Relaxed surfaces of Ir15O2 (P-3)

Miller indices refer to the conventional cell with roughly a = 4.7 Å, c = 13.1 Å. A slab's termination, or an adsorbate's site, needn't be the most stable one. Unless it was free, the lattice is the bulk crystal's, which may come from another functional.

A (0001) slab (15 Ir and 2 O atoms), relaxed in r2SCAN:
17
Lattice="4.6761 0 0 -2.338 4.0496 0 0 0 25.8881" pbc="T T F"
O 2.338 1.35 7.165
Ir 1.564 0.009 8.504
Ir 3.886 1.35 8.504
Ir 1.564 2.69 8.504
Ir 0.77 1.346 10.721
Ir -1.557 2.71 10.721
Ir 0.787 4.044 10.721
Ir 0 0 12.944
Ir 0 2.7 12.878
Ir 2.338 1.35 13.01
Ir 1.551 0.006 15.167
Ir 3.896 1.34 15.167
Ir 1.568 2.704 15.167
Ir 0.774 1.359 17.384
Ir -1.548 2.7 17.384
Ir 0.774 4.04 17.384
O 0 2.7 18.723

A (0001) slab with H added as an adsorbate (1 H, 45 Ir and 6 O atoms), relaxed in r2SCAN with the first 30 atoms held:
52
Lattice="0 8.0992 0 -7.0141 4.0496 0 0 0 25.8881" pbc="T T F"
O -2.338 1.35 5.915
O -4.676 5.399 5.915
O 0 5.399 5.915
Ir -0.79 1.35 7.254
Ir -3.112 2.69 7.254
Ir -5.45 4.059 7.254
Ir -0.774 4.059 7.254
Ir -3.128 5.4 7.254
Ir -5.45 6.74 7.254
Ir -0.774 6.74 7.254
Ir -3.112 8.108 7.254
Ir -5.466 9.449 7.254
Ir -1.557 2.71 9.471
Ir -3.889 4.044 9.471
Ir -6.244 5.396 9.471
Ir -1.568 5.396 9.471
Ir -3.896 6.759 9.471
Ir -6.227 8.093 9.471
Ir -1.551 8.093 9.471
Ir -3.906 9.445 9.471
Ir -6.234 10.809 9.471
Ir -4.676 2.7 11.628
Ir 0 2.7 11.628
Ir -2.338 6.749 11.628
Ir 0 0 11.694
Ir -2.338 4.05 11.694
Ir -4.676 8.099 11.694
Ir -2.338 1.35 11.76
Ir -4.676 5.399 11.76
Ir 0 5.399 11.76
Ir -0.775 1.343 13.909
Ir -3.093 2.712 13.941
Ir -5.463 4.072 13.94
Ir -0.79 4.054 13.929
Ir -3.112 5.397 13.918
Ir -5.445 6.754 13.92
Ir -0.767 6.752 13.913
Ir -3.128 8.105 13.911
Ir -5.439 9.463 13.883
Ir -6.217 8.122 16.043
Ir -1.534 2.668 16.135
Ir -3.9 4.047 16.141
Ir -6.273 5.422 16.133
Ir -1.544 5.381 16.136
Ir -3.918 6.759 16.139
Ir -1.572 8.068 16.094
Ir -3.908 9.461 16.138
Ir -6.22 10.8 16.139
O -4.678 2.701 17.478
O -2.343 6.74 17.453
O -0.307 2.158 17.826
H -0.721 1.427 18.31

A (0001) slab with H added as an adsorbate (1 H, 45 Ir and 6 O atoms), relaxed in r2SCAN with the first 30 atoms held:
52
Lattice="0 8.0992 0 -7.0141 4.0496 0 0 0 25.8881" pbc="T T F"
O -2.338 1.35 5.915
O -4.676 5.399 5.915
O 0 5.399 5.915
Ir -0.79 1.35 7.254
Ir -3.112 2.69 7.254
Ir -5.45 4.059 7.254
Ir -0.774 4.059 7.254
Ir -3.128 5.4 7.254
Ir -5.45 6.74 7.254
Ir -0.774 6.74 7.254
Ir -3.112 8.108 7.254
Ir -5.466 9.449 7.254
Ir -1.557 2.71 9.471
Ir -3.889 4.044 9.471
Ir -6.244 5.396 9.471
Ir -1.568 5.396 9.471
Ir -3.896 6.759 9.471
Ir -6.227 8.093 9.471
Ir -1.551 8.093 9.471
Ir -3.906 9.445 9.471
Ir -6.234 10.809 9.471
Ir -4.676 2.7 11.628
Ir 0 2.7 11.628
Ir -2.338 6.749 11.628
Ir 0 0 11.694
Ir -2.338 4.05 11.694
Ir -4.676 8.099 11.694
Ir -2.338 1.35 11.76
Ir -4.676 5.399 11.76
Ir 0 5.399 11.76
Ir -0.779 1.341 13.911
Ir -3.112 2.703 13.914
Ir -5.463 4.054 13.911
Ir -0.785 4.053 13.914
Ir -3.117 5.393 13.914
Ir -5.444 6.754 13.921
Ir -0.772 6.754 13.911
Ir -3.127 8.106 13.921
Ir -5.457 9.437 13.921
Ir -1.548 2.692 16.122
Ir -3.909 4.045 16.122
Ir -6.248 5.399 16.13
Ir -1.557 5.412 16.122
Ir -1.552 8.088 16.13
Ir -6.228 10.81 16.13
Ir -3.871 6.718 16.154
Ir -6.275 8.093 16.155
Ir -3.882 9.487 16.157
H -4.676 8.1 17.138
O -4.682 2.748 17.479
O -0.038 2.671 17.479
O -2.295 6.731 17.478

A (0001) slab with H added as an adsorbate (1 H, 45 Ir and 6 O atoms), relaxed in r2SCAN with the first 30 atoms held:
52
Lattice="0 8.0992 0 -7.0141 4.0496 0 0 0 25.8881" pbc="T T F"
O -2.338 1.35 5.915
O -4.676 5.399 5.915
O 0 5.399 5.915
Ir -0.79 1.35 7.254
Ir -3.112 2.69 7.254
Ir -5.45 4.059 7.254
Ir -0.774 4.059 7.254
Ir -3.128 5.4 7.254
Ir -5.45 6.74 7.254
Ir -0.774 6.74 7.254
Ir -3.112 8.108 7.254
Ir -5.466 9.449 7.254
Ir -1.557 2.71 9.471
Ir -3.889 4.044 9.471
Ir -6.244 5.396 9.471
Ir -1.568 5.396 9.471
Ir -3.896 6.759 9.471
Ir -6.227 8.093 9.471
Ir -1.551 8.093 9.471
Ir -3.906 9.445 9.471
Ir -6.234 10.809 9.471
Ir -4.676 2.7 11.628
Ir 0 2.7 11.628
Ir -2.338 6.749 11.628
Ir 0 0 11.694
Ir -2.338 4.05 11.694
Ir -4.676 8.099 11.694
Ir -2.338 1.35 11.76
Ir -4.676 5.399 11.76
Ir 0 5.399 11.76
Ir -0.774 1.347 13.905
Ir -3.108 2.711 13.916
Ir -5.457 4.058 13.915
Ir -0.771 4.053 13.925
Ir -3.11 5.398 13.912
Ir -5.452 6.763 13.926
Ir -0.765 6.756 13.915
Ir -3.126 8.11 13.914
Ir -5.461 9.432 13.922
Ir -1.542 2.704 16.111
Ir -3.884 4.073 16.125
Ir -6.243 5.417 16.114
Ir -1.567 5.427 16.12
Ir -3.868 6.758 16.117
Ir -1.558 8.102 16.13
Ir -3.877 9.49 16.125
Ir -6.211 10.841 16.129
Ir -6.201 8.164 16.317
O -0.043 2.633 17.462
O -4.641 2.76 17.468
O -2.328 6.767 17.472
H -5.821 8.686 17.751

A (0001) slab with CH3 added as an adsorbate (1 C, 3 H, 45 Ir and 6 O atoms), relaxed in r2SCAN with the first 30 atoms held:
55
Lattice="0 8.0992 0 -7.0141 4.0496 0 0 0 25.8881" pbc="T T F"
O -2.338 1.35 5.915
O -4.676 5.399 5.915
O 0 5.399 5.915
Ir -0.79 1.35 7.254
Ir -3.112 2.69 7.254
Ir -5.45 4.059 7.254
Ir -0.774 4.059 7.254
Ir -3.128 5.4 7.254
Ir -5.45 6.74 7.254
Ir -0.774 6.74 7.254
Ir -3.112 8.108 7.254
Ir -5.466 9.449 7.254
Ir -1.557 2.71 9.471
Ir -3.889 4.044 9.471
Ir -6.244 5.396 9.471
Ir -1.568 5.396 9.471
Ir -3.896 6.759 9.471
Ir -6.227 8.093 9.471
Ir -1.551 8.093 9.471
Ir -3.906 9.445 9.471
Ir -6.234 10.809 9.471
Ir -4.676 2.7 11.628
Ir 0 2.7 11.628
Ir -2.338 6.749 11.628
Ir 0 0 11.694
Ir -2.338 4.05 11.694
Ir -4.676 8.099 11.694
Ir -2.338 1.35 11.76
Ir -4.676 5.399 11.76
Ir 0 5.399 11.76
Ir -0.787 1.347 13.913
Ir -3.12 2.707 13.91
Ir -0.794 4.049 13.914
Ir -5.465 4.061 13.913
Ir -3.126 5.412 13.934
Ir -5.431 6.752 13.926
Ir -0.779 6.755 13.9
Ir -3.129 8.089 13.932
Ir -5.458 9.431 13.912
Ir -1.597 2.697 16.111
Ir -3.923 4.027 16.117
Ir -6.269 5.408 16.131
Ir -1.565 5.407 16.099
Ir -6.261 8.08 16.127
Ir -1.563 8.084 16.101
Ir -3.926 9.466 16.111
Ir -6.232 10.795 16.122
Ir -3.98 6.742 16.488
O -0.105 2.699 17.455
O -2.161 6.745 17.468
O -4.707 10.796 17.48
C -4.431 6.773 18.549
H -5.494 6.811 18.747
H -3.932 7.654 18.946
H -3.993 5.866 18.962

A (0001) slab with CH3 added as an adsorbate (1 C, 3 H, 45 Ir and 6 O atoms), relaxed in r2SCAN with the first 30 atoms held:
55
Lattice="0 8.0992 0 -7.0141 4.0496 0 0 0 25.8881" pbc="T T F"
O -2.338 1.35 5.915
O -4.676 5.399 5.915
O 0 5.399 5.915
Ir -0.79 1.35 7.254
Ir -3.112 2.69 7.254
Ir -5.45 4.059 7.254
Ir -0.774 4.059 7.254
Ir -3.128 5.4 7.254
Ir -5.45 6.74 7.254
Ir -0.774 6.74 7.254
Ir -3.112 8.108 7.254
Ir -5.466 9.449 7.254
Ir -1.557 2.71 9.471
Ir -3.889 4.044 9.471
Ir -6.244 5.396 9.471
Ir -1.568 5.396 9.471
Ir -3.896 6.759 9.471
Ir -6.227 8.093 9.471
Ir -1.551 8.093 9.471
Ir -3.906 9.445 9.471
Ir -6.234 10.809 9.471
Ir -4.676 2.7 11.628
Ir 0 2.7 11.628
Ir -2.338 6.749 11.628
Ir 0 0 11.694
Ir -2.338 4.05 11.694
Ir -4.676 8.099 11.694
Ir -2.338 1.35 11.76
Ir -4.676 5.399 11.76
Ir 0 5.399 11.76
Ir -0.779 1.337 13.908
Ir -3.099 2.704 13.936
Ir -5.468 4.063 13.936
Ir -0.791 4.056 13.908
Ir -3.116 5.393 13.916
Ir -5.444 6.756 13.908
Ir -0.774 6.754 13.916
Ir -3.124 8.102 13.916
Ir -5.461 9.431 13.936
Ir -1.566 2.698 16.092
Ir -3.902 4.041 16.137
Ir -6.231 5.394 16.092
Ir -1.562 5.399 16.129
Ir -3.896 6.752 16.129
Ir -6.232 8.106 16.092
Ir -1.557 8.097 16.128
Ir -3.902 9.458 16.137
Ir -6.225 10.799 16.137
O -4.676 2.701 17.484
O -2.338 6.75 17.464
O -0.001 2.695 17.614
C -0.006 2.679 19.046
H -0.512 1.773 19.378
H -0.536 3.564 19.398
H -5.987 6.739 19.393

A (0001) slab (45 Ir and 6 O atoms), relaxed in r2SCAN with the first 30 atoms held:
51
Lattice="0 8.0992 0 -7.0141 4.0496 0 0 0 25.8881" pbc="T T F"
O -2.338 1.35 5.915
O -4.676 5.399 5.915
O 0 5.399 5.915
Ir -0.79 1.35 7.254
Ir -3.112 2.69 7.254
Ir -5.45 4.059 7.254
Ir -0.774 4.059 7.254
Ir -3.128 5.4 7.254
Ir -5.45 6.74 7.254
Ir -0.774 6.74 7.254
Ir -3.112 8.108 7.254
Ir -5.466 9.449 7.254
Ir -1.557 2.71 9.471
Ir -3.889 4.044 9.471
Ir -6.244 5.396 9.471
Ir -1.568 5.396 9.471
Ir -3.896 6.759 9.471
Ir -6.227 8.093 9.471
Ir -1.551 8.093 9.471
Ir -3.906 9.445 9.471
Ir -6.234 10.809 9.471
Ir -4.676 2.7 11.628
Ir 0 2.7 11.628
Ir -2.338 6.749 11.628
Ir 0 0 11.694
Ir -2.338 4.05 11.694
Ir -4.676 8.099 11.694
Ir -2.338 1.35 11.76
Ir -4.676 5.399 11.76
Ir 0 5.399 11.76
Ir -0.78 1.341 13.916
Ir -3.109 2.704 13.915
Ir -5.463 4.055 13.916
Ir -0.787 4.055 13.916
Ir -3.118 5.391 13.915
Ir -5.447 6.754 13.915
Ir -0.771 6.754 13.917
Ir -3.126 8.104 13.916
Ir -5.455 9.44 13.916
Ir -1.547 2.702 16.127
Ir -3.899 4.039 16.128
Ir -6.24 5.409 16.127
Ir -1.565 5.408 16.129
Ir -3.885 6.751 16.129
Ir -6.238 8.089 16.127
Ir -1.562 8.09 16.129
Ir -3.902 9.457 16.128
Ir -6.225 10.801 16.129
O -4.676 2.7 17.466
O -7.013 6.75 17.468
O -2.34 6.749 17.468
